Relaxed structures: I4/mmm In(110) on P21/m MoTe2(001)

12 cells of In(110) on 6 of MoTe2(001), with [2-2-1] along [010]; the film is strained by +2.6% and −2.2% in the plane and −0.1% along its normal. The learned potential PET-MAD placed the film on the substrate, for up to three pairs of terminations. DFT then relaxed up to 6 Å on each side of the interface, with the rest of the substrate held and the rest of the film rigid, and the same atoms of each slab alone.

The interface (In60Mo24Te48), relaxed in r2SCAN+rVV10:
132
Lattice="-10.4918 0 0 -3.4973 -12.6615 0 0 0 38.4" pbc="T T F"
Te -9.613 -7.62 7.586
Te -6.115 -7.62 7.586
Te -2.618 -7.62 7.586
Te -9.613 -1.29 7.586
Te -6.115 -1.29 7.586
Te -2.618 -1.29 7.586
Te -11.364 -10.764 8.156
Te -7.867 -10.764 8.156
Te -4.369 -10.764 8.156
Te -11.364 -4.434 8.156
Te -7.867 -4.434 8.156
Te -4.369 -4.434 8.156
Mo -11.363 -8.285 9.537
Mo -7.865 -8.285 9.537
Mo -4.368 -8.285 9.537
Mo -7.865 -1.955 9.537
Mo -4.368 -1.955 9.537
Mo -0.871 -1.955 9.537
Mo -13.115 -12.329 9.736
Mo -9.618 -12.329 9.736
Mo -6.121 -12.329 9.736
Mo -9.618 -5.998 9.736
Mo -6.121 -5.998 9.736
Mo -2.623 -5.998 9.736
Te -13.114 -9.858 11.085
Te -9.616 -9.858 11.085
Te -6.119 -9.858 11.085
Te -9.616 -3.527 11.085
Te -6.119 -3.527 11.085
Te -2.622 -3.527 11.085
Te -11.366 -6.663 11.685
Te -7.869 -6.663 11.685
Te -4.372 -6.663 11.685
Te -7.869 -0.332 11.685
Te -4.372 -0.332 11.685
Te -0.874 -0.332 11.685
Te -11.375 -9.193 14.592
Te -7.891 -9.184 14.575
Te -4.372 -9.24 14.557
Te -7.841 -2.918 14.63
Te -4.378 -2.905 14.628
Te -0.909 -2.918 14.636
Te -13.109 -12.446 15.168
Te -9.63 -12.412 15.154
Te -6.136 -12.417 15.161
Te -6.081 -6.059 15.167
Te -2.674 -6.063 15.181
Te -9.625 -5.97 15.295
Mo -6.105 -8.58 16.507
Mo -2.663 -8.574 16.534
Mo -9.629 -8.536 16.542
Mo -9.616 -2.276 16.546
Mo -6.095 -2.214 16.581
Mo -2.67 -2.219 16.582
Mo -4.346 -10.872 16.694
Mo -11.363 -10.85 16.71
Mo -7.897 -10.841 16.693
Mo -11.593 -4.519 16.783
Mo -7.655 -4.518 16.775
Mo -4.375 -4.496 16.819
Te -7.829 -7 18.047
Te -0.866 -0.663 18.046
Te -11.419 -6.998 18.059
Te -4.396 -7.022 18.079
Te -7.869 -0.65 18.057
Te -4.372 -0.602 18.061
Te -6.12 -10.233 18.626
Te -9.621 -3.959 18.612
Te -13.118 -10.227 18.657
Te -9.621 -10.196 18.653
Te -6.086 -3.784 18.791
Te -2.668 -3.787 18.804
In -4.815 -7.778 21.099
In -10.92 -7.273 21.079
In -7.902 -7.27 21.099
In -1.459 -0.902 21.089
In -4.477 -0.645 21.119
In -7.485 -0.475 21.17
In -4.243 -10.686 21.724
In -11.382 -10.18 21.712
In -2.914 -5.501 21.73
In -9.545 -2.623 21.712
In -7.851 -10.302 21.762
In -6.128 -4.833 21.997
In -4.098 -2.755 23.426
In -8.818 -5.14 23.628
In -1.197 -3.92 23.819
In -6.587 -12.44 24.028
In -9.8 -11.702 24.038
In -9.04 -8.387 24.033
In -12.083 -7.307 24.027
In -7.237 -2.213 23.992
In -5.855 -9.321 24.059
In -10.499 -0.776 24.08
In -13.04 -10.402 24.242
In -4.754 -6.396 24.279
In -4.555 -11.616 26.407
In -7.76 -10.561 26.407
In -10.966 -9.506 26.407
In -3.68 -8.451 26.407
In -6.886 -7.396 26.407
In -10.092 -6.341 26.407
In -2.806 -5.286 26.407
In -6.012 -4.231 26.407
In -9.218 -3.175 26.407
In -1.932 -2.12 26.407
In -5.137 -1.065 26.407
In -8.343 -0.01 26.407
In -9.802 -11.624 28.724
In -13.008 -10.569 28.724
In -5.722 -9.514 28.724
In -8.928 -8.459 28.724
In -12.133 -7.403 28.724
In -4.847 -6.348 28.724
In -8.053 -5.293 28.724
In -11.259 -4.238 28.724
In -3.973 -3.183 28.724
In -7.179 -2.128 28.724
In -10.385 -1.073 28.724
In -3.099 -0.017 28.724
In -4.556 -11.621 31.066
In -7.761 -10.565 31.066
In -10.967 -9.51 31.066
In -3.681 -8.455 31.066
In -6.887 -7.4 31.066
In -10.093 -6.345 31.066
In -2.807 -5.29 31.066
In -6.013 -4.235 31.066
In -9.219 -3.18 31.066
In -1.933 -2.124 31.066
In -5.138 -1.069 31.066
In -8.344 -0.014 31.066

The strained slab of I4/mmm In(110) alone (In60), relaxed in r2SCAN+rVV10:
60
Lattice="-10.4918 0 0 -3.4973 -12.6615 0 0 0 22.4" pbc="T T F"
In -11.898 -12.5 6.464
In -4.612 -11.445 6.464
In -7.818 -10.389 6.464
In -11.024 -9.334 6.464
In -3.738 -8.279 6.464
In -6.943 -7.224 6.464
In -10.149 -6.169 6.464
In -2.863 -5.114 6.464
In -6.069 -4.059 6.464
In -9.275 -3.004 6.464
In -1.989 -1.948 6.464
In -5.195 -0.893 6.464
In -6.652 -12.501 8.829
In -9.857 -11.445 8.829
In -13.063 -10.39 8.829
In -5.777 -9.335 8.829
In -8.983 -8.28 8.829
In -12.189 -7.225 8.829
In -4.903 -6.17 8.829
In -8.109 -5.115 8.829
In -11.315 -4.059 8.829
In -4.029 -3.004 8.829
In -7.234 -1.949 8.829
In -10.44 -0.894 8.829
In -11.896 -12.5 11.2
In -4.611 -11.444 11.2
In -7.816 -10.389 11.2
In -11.022 -9.334 11.2
In -3.736 -8.279 11.2
In -6.942 -7.224 11.2
In -10.148 -6.169 11.2
In -2.862 -5.114 11.2
In -6.068 -4.059 11.2
In -9.273 -3.003 11.2
In -1.988 -1.948 11.2
In -5.193 -0.893 11.2
In -6.652 -12.507 13.517
In -9.858 -11.452 13.517
In -13.064 -10.397 13.517
In -5.778 -9.342 13.517
In -8.983 -8.287 13.517
In -12.189 -7.231 13.517
In -4.903 -6.176 13.517
In -8.109 -5.121 13.517
In -11.315 -4.066 13.517
In -4.029 -3.011 13.517
In -7.235 -1.956 13.517
In -10.441 -0.901 13.517
In -11.897 -12.504 15.859
In -4.611 -11.449 15.859
In -7.817 -10.393 15.859
In -11.023 -9.338 15.859
In -3.737 -8.283 15.859
In -6.943 -7.228 15.859
In -10.149 -6.173 15.859
In -2.863 -5.118 15.859
In -6.069 -4.063 15.859
In -9.274 -3.008 15.859
In -1.989 -1.952 15.859
In -5.194 -0.897 15.859

The interface (In60Mo24Te48), relaxed in r2SCAN+rVV10:
132
Lattice="-10.4918 0 0 -3.4973 -12.6615 0 0 0 38.4" pbc="T T F"
Te -11.366 -9.033 7.577
Te -7.869 -9.033 7.577
Te -4.371 -9.033 7.577
Te -7.869 -2.703 7.577
Te -4.371 -2.703 7.577
Te -0.874 -2.703 7.577
Te -13.115 -12.221 8.149
Te -9.618 -12.221 8.149
Te -6.12 -12.221 8.149
Te -9.618 -5.89 8.149
Te -6.12 -5.89 8.149
Te -2.623 -5.89 8.149
Mo -9.616 -8.364 9.526
Mo -6.119 -8.364 9.526
Mo -2.622 -8.364 9.526
Mo -9.616 -2.034 9.526
Mo -6.119 -2.034 9.526
Mo -2.622 -2.034 9.526
Mo -11.368 -10.652 9.729
Mo -7.871 -10.652 9.729
Mo -4.374 -10.652 9.729
Mo -11.368 -4.321 9.729
Mo -7.871 -4.321 9.729
Mo -4.374 -4.321 9.729
Te -11.373 -6.799 11.076
Te -7.876 -6.799 11.076
Te -4.378 -6.799 11.076
Te -7.876 -0.468 11.076
Te -4.378 -0.468 11.076
Te -0.881 -0.468 11.076
Te -13.115 -9.989 11.678
Te -9.617 -9.989 11.678
Te -6.12 -9.989 11.678
Te -9.617 -3.659 11.678
Te -6.12 -3.659 11.678
Te -2.623 -3.659 11.678
Te -9.608 -6.294 14.541
Te -13.06 -12.601 14.605
Te -9.624 -12.621 14.617
Te -6.141 -12.609 14.633
Te -6.109 -6.331 14.564
Te -2.621 -6.322 14.553
Te -11.327 -9.431 15.139
Te -4.372 -3.072 15.141
Te -0.863 -3.049 15.135
Te -7.898 -9.431 15.152
Te -7.852 -3.063 15.152
Te -4.373 -9.521 15.254
Mo -4.358 -6.961 16.516
Mo -11.34 -6.929 16.498
Mo -7.877 -6.929 16.512
Mo -0.817 -0.566 16.528
Mo -7.837 -0.606 16.591
Mo -4.424 -0.614 16.575
Mo -12.917 -10.979 16.747
Mo -6.121 -4.655 16.679
Mo -9.625 -4.629 16.665
Mo -2.622 -4.644 16.666
Mo -9.611 -10.99 16.783
Mo -6.335 -10.981 16.759
Te -9.619 -8.491 18.043
Te -6.15 -8.495 18.047
Te -2.581 -8.5 18.021
Te -9.635 -2.192 18.046
Te -2.613 -2.18 18.002
Te -6.125 -2.232 18.066
Te -4.373 -11.548 18.588
Te -11.363 -5.28 18.614
Te -7.877 -5.27 18.62
Te -4.361 -5.294 18.619
Te -7.913 -11.705 18.78
Te -11.326 -11.633 18.774
In -10.17 -8.461 21.115
In -2.731 -8.191 21.059
In -5.763 -8.048 21.093
In -10.074 -2.684 21.141
In -5.633 -2.192 21.108
In -2.645 -2.172 21.065
In -9.461 -5.587 21.636
In -2.623 -5.204 21.747
In -6.116 -5.112 21.699
In -8.113 -0.453 21.702
In -4.336 -12.38 21.783
In -7.773 -10.197 21.803
In -12.757 -10.417 23.281
In -3.435 -0.104 23.627
In -9.867 -11.624 23.843
In -5.37 -9.863 23.915
In -11.874 -7.402 23.987
In -4.584 -6.667 24.012
In -11.091 -4.268 24.023
In -3.816 -3.355 24.033
In -6.891 -2.303 24.02
In -8.796 -8.422 24.12
In -7.834 -5.379 24.198
In -10.07 -1.292 24.229
In -4.323 -11.809 26.374
In -7.529 -10.754 26.374
In -10.735 -9.698 26.374
In -3.449 -8.643 26.374
In -6.655 -7.588 26.374
In -9.861 -6.533 26.374
In -2.575 -5.478 26.374
In -5.78 -4.423 26.374
In -8.986 -3.368 26.374
In -1.7 -2.312 26.374
In -4.906 -1.257 26.374
In -8.112 -0.202 26.374
In -9.57 -11.816 28.691
In -12.776 -10.761 28.691
In -5.49 -9.706 28.691
In -8.696 -8.651 28.691
In -11.902 -7.596 28.691
In -4.616 -6.54 28.691
In -7.822 -5.485 28.691
In -11.028 -4.43 28.691
In -3.742 -3.375 28.691
In -6.948 -2.32 28.691
In -10.153 -1.265 28.691
In -2.867 -0.21 28.691
In -4.324 -11.813 31.033
In -7.53 -10.758 31.033
In -10.736 -9.703 31.033
In -3.45 -8.647 31.033
In -6.656 -7.592 31.033
In -9.861 -6.537 31.033
In -2.576 -5.482 31.033
In -5.781 -4.427 31.033
In -8.987 -3.372 31.033
In -1.701 -2.317 31.033
In -4.907 -1.262 31.033
In -8.113 -0.206 31.033
